Relaxed structures from a DFT study of the ligand transfer F* + TiCl4 → Cl* + TiFCl3, which hands Cl to a top Al atom (originally bonded to 4 F and 2 O) on amorphous AlOF

They can include metastable forms and reference structures, such as a clean host or a free molecule. Learned potentials proposed many of the starting structures, and made any amorphous part.

A slab (Al36Cl4F36O36Ti), relaxed in r2SCAN+rVV10 with the first 50 atoms held:
113
Lattice="11.8 0 0 0 11.8 0 0 0 27.5" pbc="T T F"
F 10.697 7.894 6
F 9.956 0.698 6.312
F 0.081 10.541 6.388
F 7.578 2.884 6.626
F 10.168 3.12 6.922
Al 11.182 9.065 7.038
F 0.736 4.896 7.112
F 4.406 11.67 7.09
F 0.494 1.266 7.216
F 5.581 4.692 7.21
Al 8.903 1.732 7.39
Al 10.992 11.716 7.613
F 3.149 5.864 7.743
O 7.801 0.434 7.751
O 10.007 10.14 7.834
Al 11.315 3.894 7.93
F 7.989 8.231 7.868
F 2.638 10.022 7.952
Al 6.657 3.512 8.078
O 0.449 8.503 8.326
O 5.63 2.116 8.474
Al 1.987 4.706 8.517
Al 3.735 11.307 8.586
O 10.121 1.186 8.706
Al 4.669 5.369 8.722
Al 6.506 0.613 8.793
F 8.25 3.054 8.789
O 0.904 3.211 8.783
F 10.396 4.955 8.819
Al 1.187 1.349 8.881
O 0.516 11.398 8.9
O 2.969 1.115 9.017
O 3.532 3.892 8.958
O 5.281 7.063 9.12
Al 8.951 9.459 9.069
Al 6.886 7.761 9.151
Al 1.305 9.852 9.228
F 1.041 6.029 9.378
O 5.343 11.234 9.398
Al 4.187 2.355 9.492
O 6.14 4.533 9.494
Al 11.675 7.544 9.806
O 9.956 8.141 9.762
O 7.263 9.385 9.835
O 7.86 6.577 10.014
F 2.766 10.49 10.148
Al 9.255 0.782 10.188
F 3.42 5.972 10.242
F 9.342 10.8 10.253
O 7.462 0.971 10.381
F 0.785 1.453 10.611
O 0.787 8.859 10.69
Al 5.935 10.278 10.839
Al 6.995 5.26 10.885
Al 4.433 7.23 10.888
O 4.851 8.921 10.963
O 4.964 2.047 11.078
Al 9.277 7.083 11.086
O 10.995 6.398 11.172
Al 6.719 2.133 11.511
F 2.416 3.437 11.525
O 9.999 1.235 11.64
O 7.495 3.701 11.704
O 5.572 6.053 11.671
F 11.78 3.508 11.766
O 4.726 11.161 11.998
F 2.66 1.097 12.162
Al 1.134 2.157 12.163
O 3.224 7.781 12.229
Al 11.633 5.194 12.264
O 8.249 5.949 12.291
Al 3.744 9.614 12.262
Al 0.69 9.361 12.353
O 9.199 8.215 12.544
F 6.847 9.784 12.468
Al 4.55 1.048 12.61
O 2.127 10.268 12.818
O 11.035 10.26 12.753
Al 10.601 0.223 12.86
O 1.43 5.417 12.945
O 6.405 1.282 13.044
Al 2.839 4.146 13.125
O 0.447 0.845 13.198
Al 8.336 4.392 13.235
F 10.263 4.742 13.238
F 0.725 7.881 13.238
F 4.11 2.895 13.351
Al 5.44 5.978 13.413
Al 2.387 6.859 13.487
Al 8.122 7.237 13.611
Al 9.523 9.664 13.579
O 3.781 5.528 13.687
O 9.057 11.451 13.708
F 1.644 2.985 13.75
O 6.34 7.434 13.82
Al 1.916 11.729 13.829
F 6.567 4.736 13.929
F 4.573 9.374 13.882
F 8.622 2.915 13.99
F 3.614 0.464 14.143
Al 7.549 0.562 14.207
Al 6.303 9.235 14.179
O 8.123 8.927 14.615
F 6.499 10.96 14.628
F 8.636 6.013 14.715
F 2.482 7.44 15.039
F 1.412 11.286 15.337
Cl 10.663 9.118 15.562
F 7.676 1.189 15.722
Cl 6.116 8.794 16.561
Ti 8.468 8.959 16.56
Cl 8.643 10.767 17.707
Cl 8.898 7.246 17.803

A slab (Al36Cl4F36O36Ti), relaxed in r2SCAN+rVV10 with the first 50 atoms held:
113
Lattice="11.8 0 0 0 11.8 0 0 0 27.5" pbc="T T F"
F 10.697 7.894 6
F 9.956 0.698 6.312
F 0.081 10.541 6.388
F 7.578 2.884 6.626
F 10.168 3.12 6.922
Al 11.182 9.065 7.038
F 0.736 4.896 7.112
F 4.406 11.67 7.09
F 0.494 1.266 7.216
F 5.581 4.692 7.21
Al 8.903 1.732 7.39
Al 10.992 11.716 7.613
F 3.149 5.864 7.743
O 7.801 0.434 7.751
O 10.007 10.14 7.834
Al 11.315 3.894 7.93
F 7.989 8.231 7.868
F 2.638 10.022 7.952
Al 6.657 3.512 8.078
O 0.449 8.503 8.326
O 5.63 2.116 8.474
Al 1.987 4.706 8.517
Al 3.735 11.307 8.586
O 10.121 1.186 8.706
Al 4.669 5.369 8.722
Al 6.506 0.613 8.793
F 8.25 3.054 8.789
O 0.904 3.211 8.783
F 10.396 4.955 8.819
Al 1.187 1.349 8.881
O 0.516 11.398 8.9
O 2.969 1.115 9.017
O 3.532 3.892 8.958
O 5.281 7.063 9.12
Al 8.951 9.459 9.069
Al 6.886 7.761 9.151
Al 1.305 9.852 9.228
F 1.041 6.029 9.378
O 5.343 11.234 9.398
Al 4.187 2.355 9.492
O 6.14 4.533 9.494
Al 11.675 7.544 9.806
O 9.956 8.141 9.762
O 7.263 9.385 9.835
O 7.86 6.577 10.014
F 2.766 10.49 10.148
Al 9.255 0.782 10.188
F 3.42 5.972 10.242
F 9.342 10.8 10.253
O 7.462 0.971 10.381
F 0.739 1.463 10.571
O 0.72 8.905 10.715
Al 5.912 10.282 10.809
Al 6.992 5.26 10.906
Al 4.427 7.226 10.886
Al 9.278 7.051 11.048
O 4.858 8.912 10.978
O 4.993 2.067 11.054
O 10.989 6.365 11.153
Al 6.725 2.135 11.52
F 2.414 3.495 11.495
O 9.993 1.205 11.676
O 5.567 6.067 11.681
F 11.794 3.471 11.759
O 7.512 3.695 11.782
F 2.738 1.155 11.951
O 4.71 11.152 11.996
Al 1.185 2.115 12.113
Al 11.615 5.148 12.239
O 3.209 7.771 12.212
O 8.215 5.983 12.287
Al 3.722 9.597 12.264
O 9.195 8.202 12.422
Al 0.598 9.39 12.399
F 6.871 9.855 12.403
Al 4.479 1.068 12.539
O 2.105 10.216 12.844
O 6.326 1.276 13.049
O 1.389 5.413 12.958
O 10.963 10.271 12.984
Al 10.56 0.342 13.06
O 0.559 0.749 13.071
Al 2.81 4.153 13.115
F 10.211 4.669 13.169
F 0.678 7.876 13.234
F 4.095 2.906 13.318
Al 8.306 4.508 13.302
Al 9.278 9.724 13.316
Al 5.4 5.996 13.422
Al 2.345 6.868 13.471
O 8.811 11.427 13.484
Al 8.156 7.286 13.641
F 1.646 2.948 13.708
O 3.742 5.538 13.68
F 6.507 4.749 13.924
O 6.333 7.417 13.885
F 4.643 9.337 13.856
Al 1.863 11.64 13.887
Al 6.401 9.206 14.038
Al 7.373 0.383 14.114
F 3.512 0.495 14.07
F 8.525 3.158 14.345
O 8.153 8.931 14.479
F 8.63 5.943 14.654
F 6.393 10.854 14.749
F 2.484 7.492 15.003
Cl 10.585 1.273 15.203
F 1.398 11.194 15.397
F 7.647 1.164 15.6
Ti 8.888 2.651 16.396
Cl 10.388 4.235 16.624
Cl 7.063 3.785 16.906
Cl 9.167 1.505 18.228

A slab (Al36ClF35O36), relaxed in r2SCAN+rVV10 with the first 50 atoms held:
108
Lattice="11.8 0 0 0 11.8 0 0 0 27.5" pbc="T T F"
F 10.697 7.894 6
F 9.956 0.698 6.312
F 0.081 10.541 6.388
F 7.578 2.884 6.626
F 10.168 3.12 6.922
Al 11.182 9.065 7.038
F 0.736 4.896 7.112
F 4.406 11.67 7.09
F 0.494 1.266 7.216
F 5.581 4.692 7.21
Al 8.903 1.732 7.39
Al 10.992 11.716 7.613
F 3.149 5.864 7.743
O 7.801 0.434 7.751
O 10.007 10.14 7.834
Al 11.315 3.894 7.93
F 7.989 8.231 7.868
F 2.638 10.022 7.952
Al 6.657 3.512 8.078
O 0.449 8.503 8.326
O 5.63 2.116 8.474
Al 1.987 4.706 8.517
Al 3.735 11.307 8.586
O 10.121 1.186 8.706
Al 4.669 5.369 8.722
Al 6.506 0.613 8.793
F 8.25 3.054 8.789
O 0.904 3.211 8.783
F 10.396 4.955 8.819
Al 1.187 1.349 8.881
O 0.516 11.398 8.9
O 2.969 1.115 9.017
O 3.532 3.892 8.958
O 5.281 7.063 9.12
Al 8.951 9.459 9.069
Al 6.886 7.761 9.151
Al 1.305 9.852 9.228
F 1.041 6.029 9.378
O 5.343 11.234 9.398
Al 4.187 2.355 9.492
O 6.14 4.533 9.494
Al 11.675 7.544 9.806
O 9.956 8.141 9.762
O 7.263 9.385 9.835
O 7.86 6.577 10.014
F 2.766 10.49 10.148
Al 9.255 0.782 10.188
F 3.42 5.972 10.242
F 9.342 10.8 10.253
O 7.462 0.971 10.381
F 0.765 1.435 10.603
O 0.821 8.834 10.689
Al 5.934 10.296 10.816
Al 7 5.278 10.906
Al 4.439 7.231 10.901
O 4.902 8.912 11.026
O 4.946 2.068 11.054
Al 9.279 7.093 11.124
O 10.979 6.356 11.181
Al 6.678 2.163 11.433
F 2.455 3.463 11.513
O 9.953 1.255 11.662
F 0.046 3.475 11.718
O 7.507 3.684 11.717
O 5.573 6.056 11.678
F 2.705 1.116 12.046
O 4.705 11.169 11.98
Al 1.202 2.136 12.138
Al 11.603 5.131 12.254
O 3.278 7.784 12.285
Al 3.779 9.61 12.324
O 8.219 5.942 12.383
Al 0.686 9.345 12.359
F 6.942 10.033 12.374
O 9.261 8.19 12.55
Al 4.505 1.057 12.566
O 11.04 10.28 12.62
Al 10.668 0.201 12.8
O 2.142 10.234 12.878
O 6.373 1.296 12.959
O 1.395 5.39 12.971
Al 2.848 4.151 13.123
F 10.162 4.432 13.089
O 0.501 0.831 13.176
F 0.766 7.846 13.208
F 4.123 2.883 13.339
Al 8.277 4.322 13.264
Al 5.438 6.04 13.423
Al 2.363 6.853 13.501
F 1.677 2.958 13.733
O 3.779 5.531 13.679
Al 8.159 7.333 13.705
Al 9.648 9.61 13.723
O 6.333 7.503 13.836
O 9.202 11.541 13.781
Al 7.727 0.688 13.875
F 6.488 4.686 13.907
F 4.755 9.526 13.937
Al 1.885 11.677 13.899
Al 6.51 9.39 14.009
F 3.564 0.487 14.105
F 8.336 2.517 14.053
O 8.125 8.995 14.533
F 6.734 11.204 14.668
F 10.735 9.125 14.902
F 2.517 7.433 15.048
Cl 8.797 5.749 15.193
F 1.424 11.353 15.44
